Relaxed structures: P4/mmm CoPt(001) on I41/a CaWO4(001)

4 cells of CoPt(001) on 1 of CaWO4(001), with [010] along [100]; the film is strained by −2.3% and −2.3% in the plane and +2.5% along its normal. The learned potential PET-MAD placed the film on the substrate, for up to three pairs of terminations. DFT then relaxed up to 6 Å on each side of the interface, with the rest of the substrate held and the rest of the film rigid, and the same atoms of each slab alone.

The interface (7 Ca, 16 Co, 28 O, 16 Pt and 7 W atoms), relaxed in r2SCAN+rVV10:
74
Lattice="5.2217 0 0 0 5.2217 0 0 0 48" pbc="T T F"
O 4.329 1.166 7.153
O 0.888 4.069 7.152
W 5.217 0.004 8.137
Ca 2.607 2.612 8.161
O 1.287 0.911 9.039
O 3.929 4.314 9.037
O 3.968 1.751 9.951
O 1.252 3.473 9.953
Ca 2.609 0.001 10.892
W 5.221 2.611 10.9
O 0.816 1.363 11.879
O 4.404 3.86 11.879
O 3.429 1.351 12.764
O 1.793 3.87 12.764
Ca 0 0 13.742
W 2.611 2.611 13.742
O 1.351 1.793 14.72
O 3.87 3.429 14.72
O 3.87 0.818 15.579
O 1.351 4.404 15.579
W 2.611 0 16.557
Ca 0 2.611 16.557
O 1.793 1.26 17.535
O 3.429 3.962 17.535
O 4.404 1.26 18.393
O 0.818 3.962 18.393
W 0 0 19.371
Ca 2.611 2.611 19.371
O 1.26 0.818 20.349
O 3.962 4.404 20.349
O 3.934 1.776 21.204
O 1.289 3.444 21.205
W 0.001 2.609 22.129
Ca 2.612 5.22 22.239
O 0.805 1.349 23.097
O 4.418 3.868 23.098
O 3.428 1.367 24.239
O 1.796 3.85 24.239
Ca 0.001 5.219 24.838
W 2.612 2.608 25.257
O 1.267 1.519 25.986
O 3.958 3.698 25.988
Co 1.328 0.01 27.584
Co 3.867 2.529 27.595
Co 1.359 2.685 27.595
Co 3.899 5.204 27.582
Pt 5.212 1.301 29.441
Pt 0.016 3.913 29.441
Pt 2.608 1.301 29.488
Pt 2.62 3.913 29.489
Co 1.298 0.008 31.382
Co 1.301 2.594 31.381
Co 3.927 2.62 31.38
Co 3.93 5.206 31.382
Pt 0.003 1.302 33.281
Pt 2.614 1.302 33.281
Pt 0.003 3.913 33.281
Pt 2.614 3.913 33.281
Co 1.308 2.607 35.184
Co 3.919 2.607 35.184
Co 1.308 5.218 35.184
Co 3.919 5.218 35.184
Pt 0.003 1.302 37.086
Pt 2.614 1.302 37.086
Pt 0.003 3.913 37.086
Pt 2.614 3.913 37.086
Co 1.308 2.607 38.988
Co 3.919 2.607 38.988
Co 1.308 5.218 38.988
Co 3.919 5.218 38.988
Pt 0.003 1.302 40.89
Pt 2.614 1.302 40.89
Pt 0.003 3.913 40.89
Pt 2.614 3.913 40.89

The strained slab of P4/mmm CoPt(001) alone (16 Co and 16 Pt atoms), relaxed in r2SCAN+rVV10:
32
Lattice="5.2217 0 0 0 5.2217 0 0 0 26.88" pbc="T T F"
Co 1.309 2.607 6.806
Co 3.92 2.607 6.806
Co 1.309 5.218 6.806
Co 3.92 5.218 6.806
Pt 0.004 1.302 8.673
Pt 2.614 1.302 8.673
Pt 0.004 3.913 8.673
Pt 2.614 3.913 8.673
Co 1.309 2.607 10.578
Co 3.92 2.607 10.578
Co 1.309 5.218 10.578
Co 3.92 5.218 10.578
Pt 0.004 1.302 12.489
Pt 2.615 1.302 12.489
Pt 0.004 3.913 12.489
Pt 2.615 3.913 12.489
Co 1.309 2.607 14.391
Co 3.92 2.607 14.391
Co 1.309 5.218 14.391
Co 3.92 5.218 14.391
Pt 0.004 1.302 16.293
Pt 2.615 1.302 16.293
Pt 0.004 3.913 16.293
Pt 2.615 3.913 16.293
Co 1.309 2.607 18.196
Co 3.92 2.607 18.196
Co 1.309 5.218 18.196
Co 3.92 5.218 18.196
Pt 0.004 1.302 20.098
Pt 2.615 1.302 20.098
Pt 0.004 3.913 20.098
Pt 2.615 3.913 20.098

The interface (7 Ca, 16 Co, 28 O, 16 Pt and 7 W atoms), relaxed in r2SCAN+rVV10:
74
Lattice="5.2217 0 0 0 5.2217 0 0 0 48" pbc="T T F"
O 4.329 1.166 6.827
O 0.888 4.069 6.827
W 5.217 0.004 7.812
Ca 2.607 2.612 7.836
O 1.287 0.911 8.714
O 3.929 4.314 8.711
O 3.968 1.751 9.626
O 1.252 3.473 9.628
Ca 2.609 0.001 10.566
W 5.221 2.611 10.575
O 0.816 1.363 11.554
O 4.404 3.86 11.554
O 3.429 1.351 12.439
O 1.793 3.87 12.439
Ca 0 0 13.417
W 2.611 2.611 13.417
O 1.351 1.793 14.395
O 3.87 3.429 14.395
O 3.87 0.818 15.254
O 1.351 4.404 15.254
W 2.611 0 16.232
Ca 0 2.611 16.232
O 1.793 1.26 17.209
O 3.429 3.962 17.209
O 4.404 1.26 18.068
O 0.818 3.962 18.068
W 0 0 19.046
Ca 2.611 2.611 19.046
O 1.26 0.818 20.024
O 3.962 4.404 20.024
O 3.997 1.784 20.89
O 1.232 3.438 20.892
Ca 2.618 0 21.859
W 0.005 2.608 21.89
O 0.913 1.387 22.848
O 4.336 3.84 22.849
O 3.562 1.31 23.657
O 1.697 3.921 23.676
W 2.632 2.612 24.513
Ca 0.017 0.003 24.707
O 1.48 1.733 25.534
O 3.796 3.474 25.534
Pt 3.94 1.23 27.909
Pt 1.329 1.298 27.913
Pt 3.903 3.843 27.912
Pt 1.292 3.912 27.91
Co 0.004 2.57 29.744
Co 0.005 5.181 29.734
Co 2.614 5.181 29.735
Co 2.617 2.572 29.757
Pt 1.31 1.266 31.674
Pt 3.921 1.262 31.686
Pt 1.308 3.877 31.686
Pt 3.92 3.873 31.675
Co 0.004 2.57 33.57
Co 2.615 2.57 33.57
Co 0.004 5.181 33.57
Co 2.615 5.181 33.57
Pt 1.31 1.264 35.472
Pt 3.92 1.264 35.472
Pt 1.31 3.875 35.472
Pt 3.92 3.875 35.472
Co 0.004 2.57 37.374
Co 2.615 2.57 37.374
Co 0.004 5.181 37.374
Co 2.615 5.181 37.374
Pt 1.31 1.264 39.276
Pt 3.92 1.264 39.276
Pt 1.31 3.875 39.276
Pt 3.92 3.875 39.276
Co 0.004 2.57 41.179
Co 2.615 2.57 41.179
Co 0.004 5.181 41.179
Co 2.615 5.181 41.179

The strained slab of P4/mmm CoPt(001) alone (16 Co and 16 Pt atoms), relaxed in r2SCAN+rVV10:
32
Lattice="5.2217 0 0 0 5.2217 0 0 0 26.88" pbc="T T F"
Pt 1.309 1.262 6.827
Pt 3.92 1.262 6.827
Pt 1.309 3.873 6.827
Pt 3.92 3.873 6.827
Co 0.004 2.567 8.658
Co 2.615 2.567 8.658
Co 0.004 5.178 8.658
Co 2.615 5.178 8.658
Pt 1.309 1.262 10.599
Pt 3.92 1.262 10.599
Pt 1.309 3.873 10.599
Pt 3.92 3.873 10.599
Co 0.004 2.567 12.489
Co 2.615 2.567 12.489
Co 0.004 5.178 12.489
Co 2.615 5.178 12.489
Pt 1.309 1.262 14.391
Pt 3.92 1.262 14.391
Pt 1.309 3.873 14.391
Pt 3.92 3.873 14.391
Co 0.004 2.567 16.293
Co 2.615 2.567 16.293
Co 0.004 5.178 16.293
Co 2.615 5.178 16.293
Pt 1.309 1.262 18.196
Pt 3.92 1.262 18.196
Pt 1.309 3.873 18.196
Pt 3.92 3.873 18.196
Co 0.004 2.567 20.098
Co 2.615 2.567 20.098
Co 0.004 5.178 20.098
Co 2.615 5.178 20.098
